Relaxed surfaces of SnAl2ZnRu4 (P4/mmm)

Miller indices refer to the conventional cell with roughly a = 4.3 Å, c = 6.1 Å. A slab's termination, or an adsorbate's site, needn't be the most stable one. Unless it was free, the lattice is the bulk crystal's, which may come from another functional.

A (112) slab with H added as an adsorbate (8 Al, 1 H, 16 Ru, 4 Sn and 4 Zn atoms), relaxed in RPBE with the first 16 atoms held:
33
Lattice="6.1844 0 0 0 8.7287 0 0 0 21.0253" pbc="T T F"
Sn 0 4.429 5.663
Zn 0 8.658 5.908
Al 3.092 0.044 6.03
Al 3.092 4.308 6.045
Ru 1.483 2.159 6.052
Ru 4.701 2.159 6.052
Ru 1.642 6.552 6.139
Ru 4.542 6.552 6.139
Ru 1.504 4.37 8.137
Ru 4.681 4.37 8.137
Sn 3.092 2.149 8.18
Al 0 2.162 8.203
Al 0 6.494 8.225
Ru 1.525 8.645 8.154
Ru 4.659 8.645 8.154
Zn 3.092 6.5 8.27
Zn 0 4.344 10.274
Al 3.092 4.358 10.282
Al 3.092 8.673 10.342
Ru 1.561 2.198 10.359
Ru 4.623 2.198 10.359
Ru 1.584 6.478 10.384
Ru 4.6 6.478 10.384
Sn 0 8.695 10.359
Ru 1.517 4.289 12.385
Ru 4.668 4.289 12.385
Al 0 6.442 12.44
Al 0 2.142 12.479
Ru 1.584 8.706 12.529
Ru 4.6 8.706 12.529
Zn 3.092 2.157 12.605
Sn 3.092 6.453 12.877
H 0 8.211 13.355

A (112) slab with H added as an adsorbate (8 Al, 1 H, 16 Ru, 4 Sn and 4 Zn atoms), relaxed in RPBE with the first 16 atoms held:
33
Lattice="6.1844 0 0 0 8.7287 0 0 0 21.0253" pbc="T T F"
Sn 0 4.429 5.663
Zn 0 8.658 5.908
Al 3.092 0.044 6.03
Al 3.092 4.308 6.045
Ru 1.483 2.159 6.052
Ru 4.701 2.159 6.052
Ru 1.642 6.552 6.139
Ru 4.542 6.552 6.139
Ru 1.504 4.37 8.137
Ru 4.681 4.37 8.137
Sn 3.092 2.149 8.18
Al 0 2.162 8.203
Al 0 6.494 8.225
Ru 1.525 8.645 8.154
Ru 4.659 8.645 8.154
Zn 3.092 6.5 8.27
Zn 0 4.342 10.311
Al 3.092 4.361 10.305
Sn 0 8.702 10.323
Ru 1.568 2.192 10.363
Ru 4.616 2.192 10.363
Ru 1.581 6.492 10.368
Ru 4.604 6.492 10.368
Al 3.092 8.686 10.376
Ru 1.566 4.314 12.448
Ru 4.618 4.314 12.448
Al 0 2.217 12.481
Al 0 6.423 12.458
Ru 1.477 8.699 12.499
Ru 4.707 8.699 12.499
Zn 3.092 2.047 12.604
Sn 3.092 6.568 12.816
H 3.092 3.826 13.344

A (112) slab with H added as an adsorbate (8 Al, 1 H, 16 Ru, 4 Sn and 4 Zn atoms), relaxed in RPBE with the first 16 atoms held:
33
Lattice="6.1844 0 0 0 8.7287 0 0 0 21.0253" pbc="T T F"
Sn 0 4.429 5.663
Zn 0 8.658 5.908
Al 3.092 0.044 6.03
Al 3.092 4.308 6.045
Ru 1.483 2.159 6.052
Ru 4.701 2.159 6.052
Ru 1.642 6.552 6.139
Ru 4.542 6.552 6.139
Ru 1.504 4.37 8.137
Ru 4.681 4.37 8.137
Sn 3.092 2.149 8.18
Al 0 2.162 8.203
Al 0 6.494 8.225
Ru 1.525 8.645 8.154
Ru 4.659 8.645 8.154
Zn 3.092 6.5 8.27
Zn 0.001 4.344 10.278
Al 3.093 4.352 10.278
Al 3.093 8.681 10.336
Ru 1.564 2.194 10.362
Ru 4.622 2.195 10.362
Ru 1.587 6.475 10.381
Ru 4.599 6.474 10.381
Sn 0.001 8.688 10.359
Ru 1.535 4.309 12.383
Ru 4.652 4.308 12.383
Al 0.002 2.186 12.462
Al 0.001 6.473 12.461
Ru 1.569 8.705 12.533
Ru 4.618 8.705 12.534
Zn 3.093 2.154 12.615
Sn 3.094 6.483 12.882
H 0.002 0.299 13.418

A (112) slab with OH added as an adsorbate (8 Al, 1 H, 1 O, 16 Ru, 4 Sn and 4 Zn atoms), relaxed in RPBE with the first 16 atoms held:
34
Lattice="6.1844 0 0 0 8.7287 0 0 0 21.0253" pbc="T T F"
Sn 0 4.429 5.663
Zn 0 8.658 5.908
Al 3.092 0.044 6.03
Al 3.092 4.308 6.045
Ru 1.483 2.159 6.052
Ru 4.701 2.159 6.052
Ru 1.642 6.552 6.139
Ru 4.542 6.552 6.139
Ru 1.504 4.37 8.137
Ru 4.681 4.37 8.137
Sn 3.092 2.149 8.18
Al 0 2.162 8.203
Al 0 6.494 8.225
Ru 1.525 8.645 8.154
Ru 4.659 8.645 8.154
Zn 3.092 6.5 8.27
Al 3.06 4.321 10.201
Zn 0.028 4.33 10.281
Sn 6.161 8.672 10.313
Ru 1.549 2.156 10.392
Ru 4.632 2.192 10.425
Ru 4.584 6.449 10.421
Ru 1.6 6.488 10.392
Al 3.127 8.669 10.37
Ru 4.531 4.418 12.297
Ru 1.668 4.377 12.354
Ru 1.513 8.703 12.422
Al 0.036 6.432 12.476
Zn 3.067 2.114 12.581
Al 0.003 2.4 12.578
Ru 4.801 8.689 12.556
Sn 3.113 6.646 12.941
O 5.501 1.547 14.075
H 6.103 1.178 14.745

A (112) slab with OH added as an adsorbate (8 Al, 1 H, 1 O, 16 Ru, 4 Sn and 4 Zn atoms), relaxed in RPBE with the first 16 atoms held:
34
Lattice="6.1844 0 0 0 8.7287 0 0 0 21.0253" pbc="T T F"
Sn 0 4.429 5.663
Zn 0 8.658 5.908
Al 3.092 0.044 6.03
Al 3.092 4.308 6.045
Ru 1.483 2.159 6.052
Ru 4.701 2.159 6.052
Ru 1.642 6.552 6.139
Ru 4.542 6.552 6.139
Ru 1.504 4.37 8.137
Ru 4.681 4.37 8.137
Sn 3.092 2.149 8.18
Al 0 2.162 8.203
Al 0 6.494 8.225
Ru 1.525 8.645 8.154
Ru 4.659 8.645 8.154
Zn 3.092 6.5 8.27
Zn 0.001 4.359 10.202
Al 3.093 8.69 10.246
Al 3.091 4.348 10.328
Sn 0 8.686 10.338
Ru 1.537 2.205 10.418
Ru 4.647 2.204 10.418
Ru 1.593 6.463 10.417
Ru 4.591 6.463 10.416
Ru 1.338 4.361 12.364
Ru 4.842 4.364 12.358
Ru 1.72 8.648 12.419
Ru 4.465 8.655 12.422
Al 6.183 6.665 12.509
Al 0.004 1.85 12.63
Zn 3.089 2.253 12.571
Sn 3.091 6.321 12.931
O 6.182 3.114 13.947
H 0.014 3.044 14.914

A (112) slab with OH added as an adsorbate (8 Al, 1 H, 1 O, 16 Ru, 4 Sn and 4 Zn atoms), relaxed in RPBE with the first 16 atoms held:
34
Lattice="6.1844 0 0 0 8.7287 0 0 0 21.0253" pbc="T T F"
Sn 0 4.429 5.663
Zn 0 8.658 5.908
Al 3.092 0.044 6.03
Al 3.092 4.308 6.045
Ru 1.483 2.159 6.052
Ru 4.701 2.159 6.052
Ru 1.642 6.552 6.139
Ru 4.542 6.552 6.139
Ru 1.504 4.37 8.137
Ru 4.681 4.37 8.137
Sn 3.092 2.149 8.18
Al 0 2.162 8.203
Al 0 6.494 8.225
Ru 1.525 8.645 8.154
Ru 4.659 8.645 8.154
Zn 3.092 6.5 8.27
Zn 0.029 4.323 10.228
Al 3.046 4.33 10.271
Al 3.133 8.654 10.305
Sn 6.154 8.683 10.344
Ru 1.549 2.161 10.38
Ru 4.626 2.205 10.434
Ru 4.593 6.433 10.422
Ru 1.58 6.486 10.386
Ru 4.732 4.395 12.306
Ru 1.437 4.339 12.38
Ru 1.662 8.7 12.38
Al 0.035 6.587 12.488
Ru 4.624 8.663 12.528
Al 0.017 2.143 12.611
Zn 3.053 2.252 12.588
Sn 3.085 6.451 12.91
O 5.306 1.477 14.101
H 5.823 1.011 14.781

A (112) slab (8 Al, 16 Ru, 4 Sn and 4 Zn atoms), relaxed in RPBE with the first 16 atoms held:
32
Lattice="6.1844 0 0 0 8.7287 0 0 0 21.0253" pbc="T T F"
Sn 0 4.429 5.663
Zn 0 8.658 5.908
Al 3.092 0.044 6.03
Al 3.092 4.308 6.045
Ru 1.483 2.159 6.052
Ru 4.701 2.159 6.052
Ru 1.642 6.552 6.139
Ru 4.542 6.552 6.139
Ru 1.504 4.37 8.137
Ru 4.681 4.37 8.137
Sn 3.092 2.149 8.18
Al 0 2.162 8.203
Al 0 6.494 8.225
Ru 1.525 8.645 8.154
Ru 4.659 8.645 8.154
Zn 3.092 6.5 8.27
Al 3.095 4.362 10.29
Zn 6.182 4.354 10.265
Sn 0.002 8.703 10.348
Al 3.092 8.689 10.342
Ru 1.565 2.209 10.371
Ru 4.619 2.206 10.371
Ru 1.585 6.483 10.383
Ru 4.6 6.487 10.383
Ru 1.488 4.298 12.382
Ru 4.698 4.298 12.385
Al 0.001 2.107 12.498
Al 0 6.513 12.475
Ru 1.589 8.697 12.484
Ru 4.597 8.697 12.482
Zn 3.092 2.167 12.623
Sn 3.093 6.451 12.852
